Relaxed structures: Pmc21 InGaN2(100) [wurtzite (11-20)] on Pm-3m KTaO3(100)

1 cell of InGaN2(100) on 2 of KTaO3(100), with [001] along [011]; the film is strained by +3.3% and −3.7% in the plane and +0.7% along its normal. The learned potential PET-MAD placed the film on the substrate, for up to three pairs of terminations. DFT then relaxed up to 6 Å on each side of the interface, with the rest of the substrate held and the rest of the film rigid, and the same atoms of each slab alone.

The interface (14 Ga, 14 In, 10 K, 28 N, 30 O and 10 Ta atoms), relaxed in r2SCAN+rVV10:
106
Lattice="3.982 3.982 0 -3.982 3.982 0 0 0 57.6" pbc="T T F"
K 3.977 3.984 7.005
O -1.988 5.972 7.149
Ta -1.99 5.973 8.929
O -0.054 1.966 9.066
O -2.013 3.926 9.069
O 2.012 4.031 9.072
O 0.053 5.991 9.072
Ta -1.99 1.99 9.344
K 0 3.981 11.142
K -3.981 3.98 11.166
O -1.991 5.971 11.236
O 1.992 5.971 11.189
Ta -1.991 1.991 13.197
O 0 1.991 13.197
Ta 1.991 1.991 13.197
O -1.991 3.982 13.197
O 1.991 3.982 13.197
O 0 5.973 13.197
K 0 0 15.188
O -1.991 1.991 15.188
O 1.991 1.991 15.188
K 0 3.982 15.188
Ta -1.991 1.991 17.179
O 0 1.991 17.179
Ta 1.991 1.991 17.179
O -1.991 3.982 17.179
O 1.991 3.982 17.179
O 0 5.973 17.179
K 0 0 19.17
O -1.991 1.991 19.17
O 1.991 1.991 19.17
K 0 3.982 19.17
Ta -1.991 1.991 21.161
O 0 1.991 21.161
Ta 1.991 1.991 21.161
O -1.991 3.982 21.161
O 1.991 3.982 21.161
O 0 5.973 21.161
O 1.986 5.964 23.147
O 1.993 2.013 23.158
K 0.009 3.968 23.173
K 0.001 7.955 23.201
Ta -1.974 5.927 25.009
O 0.037 1.984 25.199
O -1.958 4.015 25.153
O -0.029 5.937 25.186
O 1.991 3.936 25.289
Ta 1.995 5.937 25.328
K 0.081 3.787 27.131
O -2.07 2.2 27.155
N 0.519 0.778 28.664
N -0.382 5.625 28.806
Ga 0.999 6.9 28.764
Ga 1.839 1.956 29.155
In -0.843 0.859 30.307
N -1.852 2.743 30.409
N 1.613 3.289 30.504
In -0.267 4.243 30.454
N 0.432 0.774 32.08
Ga -2.894 2.927 32.093
N -0.366 5.576 32.124
Ga 1.779 2.208 32.164
N -1.868 2.759 33.789
N 1.616 3.25 33.79
In -0.272 4.263 33.791
In 3.114 4.847 33.789
N 0.444 0.776 35.471
Ga 1.779 2.223 35.472
Ga -2.898 2.929 35.472
N -0.368 5.574 35.473
N -1.868 2.759 37.153
N 1.616 3.25 37.154
In -0.272 4.263 37.155
In 3.114 4.847 37.153
N 0.444 0.776 38.835
Ga 1.779 2.223 38.836
Ga -2.898 2.929 38.836
N -0.368 5.574 38.837
N -1.868 2.759 40.517
N 1.616 3.25 40.518
In -0.272 4.263 40.519
In 3.114 4.847 40.517
N 0.444 0.776 42.199
Ga 1.779 2.223 42.2
Ga -2.898 2.929 42.2
N -0.368 5.574 42.2
N -1.868 2.759 43.881
N 1.616 3.25 43.882
In -0.272 4.263 43.883
In 3.114 4.847 43.881
N 0.444 0.776 45.563
Ga 1.779 2.223 45.564
Ga -2.898 2.929 45.563
N -0.368 5.574 45.565
N -1.878 2.76 47.235
N 1.615 3.247 47.235
In -0.278 4.261 47.236
In 3.113 4.849 47.234
Ga 1.785 2.232 48.943
Ga -2.896 2.931 48.941
N 0.448 0.778 48.953
N -0.367 5.576 48.954
In -0.278 4.075 50.466
In 2.929 4.851 50.463
N -1.877 2.778 50.574
N 1.631 3.25 50.577

The strained slab of Pmc21 InGaN2(100) [wurtzite (11-20)] alone (14 Ga, 14 In and 28 N atoms), relaxed in r2SCAN+rVV10:
56
Lattice="3.982 3.982 0 -3.982 3.982 0 0 0 35.84" pbc="T T F"
N 0.481 0.79 6.99
N -0.331 5.584 6.99
Ga 1.862 1.971 7.301
Ga 0.851 6.965 7.301
In -0.878 0.883 8.638
In -0.237 4.225 8.638
N -1.856 2.758 8.743
N 1.637 3.246 8.743
N 0.429 0.76 10.373
Ga 1.79 2.187 10.416
N -0.358 5.532 10.372
Ga 1.069 6.893 10.417
N -1.867 2.737 12.066
N 1.618 3.229 12.067
In -0.271 4.242 12.068
In 3.116 4.825 12.066
N 0.446 0.754 13.748
Ga 1.781 2.201 13.749
Ga -2.897 2.907 13.749
N -0.366 5.552 13.75
N -1.867 2.737 15.43
N 1.618 3.229 15.431
In -0.271 4.242 15.432
In 3.116 4.825 15.43
N 0.446 0.754 17.112
Ga 1.781 2.201 17.113
Ga -2.897 2.907 17.113
N -0.366 5.552 17.113
N -1.867 2.737 18.794
N 1.618 3.229 18.795
In -0.271 4.242 18.796
In 3.116 4.825 18.794
N 0.446 0.754 20.476
Ga 1.781 2.201 20.477
Ga -2.897 2.907 20.477
N -0.366 5.552 20.478
N -1.867 2.737 22.158
N 1.618 3.229 22.159
In -0.271 4.242 22.16
In 3.116 4.825 22.158
N 0.446 0.754 23.84
Ga 1.781 2.201 23.841
Ga -2.897 2.907 23.84
N -0.366 5.552 23.841
N -1.877 2.739 25.512
N 1.617 3.225 25.512
In -0.276 4.239 25.513
In 3.115 4.827 25.511
N 0.45 0.757 27.23
Ga 1.786 2.211 27.22
Ga -2.895 2.909 27.218
N -0.365 5.555 27.231
In -0.276 4.054 28.743
In 2.931 4.829 28.74
N -1.875 2.756 28.851
N 1.633 3.229 28.854

The interface (14 Ga, 14 In, 10 K, 28 N, 30 O and 10 Ta atoms), relaxed in r2SCAN+rVV10:
106
Lattice="3.982 3.982 0 -3.982 3.982 0 0 0 57.6" pbc="T T F"
K 3.977 3.984 6.646
O -1.988 5.972 6.789
Ta -1.99 5.973 8.569
O -0.054 1.966 8.707
O -2.013 3.926 8.71
O 2.012 4.031 8.713
O 0.053 5.991 8.713
Ta -1.99 1.99 8.984
K -3.981 3.98 10.806
K 0 3.981 10.782
O 1.992 5.971 10.829
O -1.991 5.971 10.877
Ta -1.991 1.991 12.838
O 0 1.991 12.838
Ta 1.991 1.991 12.838
O -1.991 3.982 12.838
O 1.991 3.982 12.838
O 0 5.973 12.838
K 0 0 14.829
O -1.991 1.991 14.829
O 1.991 1.991 14.829
K 0 3.982 14.829
Ta -1.991 1.991 16.82
O 0 1.991 16.82
Ta 1.991 1.991 16.82
O -1.991 3.982 16.82
O 1.991 3.982 16.82
O 0 5.973 16.82
K 0 0 18.811
O -1.991 1.991 18.811
O 1.991 1.991 18.811
K 0 3.982 18.811
Ta -1.991 1.991 20.802
O 0 1.991 20.802
Ta 1.991 1.991 20.802
O -1.991 3.982 20.802
O 1.991 3.982 20.802
O 0 5.973 20.802
O 1.996 2.002 22.798
K 0 3.975 22.82
O 1.988 5.968 22.785
K -0.002 7.959 22.846
Ta -1.993 5.954 24.643
O -1.966 4.021 24.846
O 0.046 1.994 24.865
O 1.977 3.933 24.91
O -0.041 5.944 24.882
Ta 1.982 5.958 24.997
O -1.987 2.079 26.81
K 0.02 3.882 26.858
In 2.019 5.822 29.035
N -0.362 0.484 29.096
N 0.105 4.95 29.202
In -1.192 6.554 29.271
N 1.265 2.437 30.741
N -1.899 3.233 30.687
Ga -3.343 4.582 30.741
Ga -0.076 3.887 30.777
N -0.392 0.421 32.442
In 1.991 5.907 32.403
N 0.096 4.895 32.472
In -1.397 6.49 32.459
N 1.263 2.403 34.114
N -1.906 3.219 34.116
Ga -0.071 3.85 34.115
Ga -3.358 4.555 34.115
N 3.576 4.386 35.796
N 0.091 4.877 35.797
In 1.98 5.89 35.798
In -1.406 6.473 35.796
N 1.263 2.403 37.478
N -1.906 3.219 37.48
Ga -0.071 3.85 37.479
Ga -3.358 4.555 37.479
N 3.576 4.386 39.16
N 0.091 4.877 39.161
In 1.98 5.89 39.162
In -1.406 6.473 39.16
N 1.263 2.403 40.842
N -1.906 3.219 40.844
Ga -0.071 3.85 40.843
Ga -3.358 4.555 40.843
N 3.576 4.386 42.524
N 0.091 4.877 42.525
In 1.98 5.89 42.526
In -1.406 6.473 42.524
N 1.263 2.403 44.206
N -1.906 3.219 44.208
Ga -0.071 3.85 44.207
Ga -3.358 4.555 44.207
N 3.576 4.386 45.888
N 0.091 4.877 45.889
In 1.98 5.89 45.89
In -1.406 6.473 45.888
Ga -0.081 3.838 47.538
Ga -3.343 4.56 47.535
N 1.278 2.41 47.583
N -1.916 3.199 47.585
N -0.415 0.428 49.215
N 0.068 4.894 49.215
In 1.939 5.879 49.32
In -1.401 6.522 49.318
Ga -0.165 3.632 50.659
Ga -3.135 4.644 50.657
N 1.217 2.451 50.967
N -1.956 3.259 50.968

The strained slab of Pmc21 InGaN2(100) [wurtzite (11-20)] alone (14 Ga, 14 In and 28 N atoms), relaxed in r2SCAN+rVV10:
56
Lattice="3.982 3.982 0 -3.982 3.982 0 0 0 35.84" pbc="T T F"
N 3.582 4.374 6.997
N 0.09 4.865 6.997
In 1.999 5.703 7.079
In -1.239 6.448 7.078
N 1.257 2.384 8.607
N -1.902 3.207 8.607
Ga -0.071 3.845 8.628
Ga -3.363 4.535 8.628
N 3.584 4.369 10.336
N 0.096 4.86 10.338
In 1.99 5.872 10.322
In -1.406 6.454 10.321
N 1.267 2.383 11.999
N -1.903 3.199 12.001
Ga -0.068 3.83 12
Ga -3.355 4.536 12
N 3.579 4.366 13.681
N 0.095 4.858 13.682
In 1.983 5.871 13.683
In -1.403 6.454 13.681
N 1.267 2.383 15.363
N -1.903 3.199 15.365
Ga -0.068 3.83 15.364
Ga -3.355 4.536 15.364
N 3.579 4.366 17.045
N 0.095 4.858 17.046
In 1.983 5.871 17.047
In -1.403 6.454 17.045
N 1.267 2.383 18.727
N -1.903 3.199 18.729
Ga -0.068 3.83 18.728
Ga -3.355 4.536 18.728
N 3.579 4.366 20.409
N 0.095 4.858 20.41
In 1.983 5.871 20.411
In -1.403 6.454 20.409
N 1.267 2.383 22.091
N -1.903 3.199 22.093
Ga -0.068 3.83 22.092
Ga -3.355 4.536 22.091
N 3.579 4.366 23.773
N 0.095 4.858 23.774
In 1.983 5.871 23.775
In -1.403 6.454 23.773
Ga -0.078 3.818 25.423
Ga -3.34 4.541 25.42
N 1.282 2.391 25.468
N -1.913 3.18 25.47
N 3.57 4.39 27.1
N 0.072 4.875 27.1
In 1.942 5.86 27.205
In -1.398 6.503 27.203
Ga -0.162 3.613 28.544
Ga -3.131 4.624 28.542
N 1.221 2.432 28.852
N -1.952 3.24 28.853
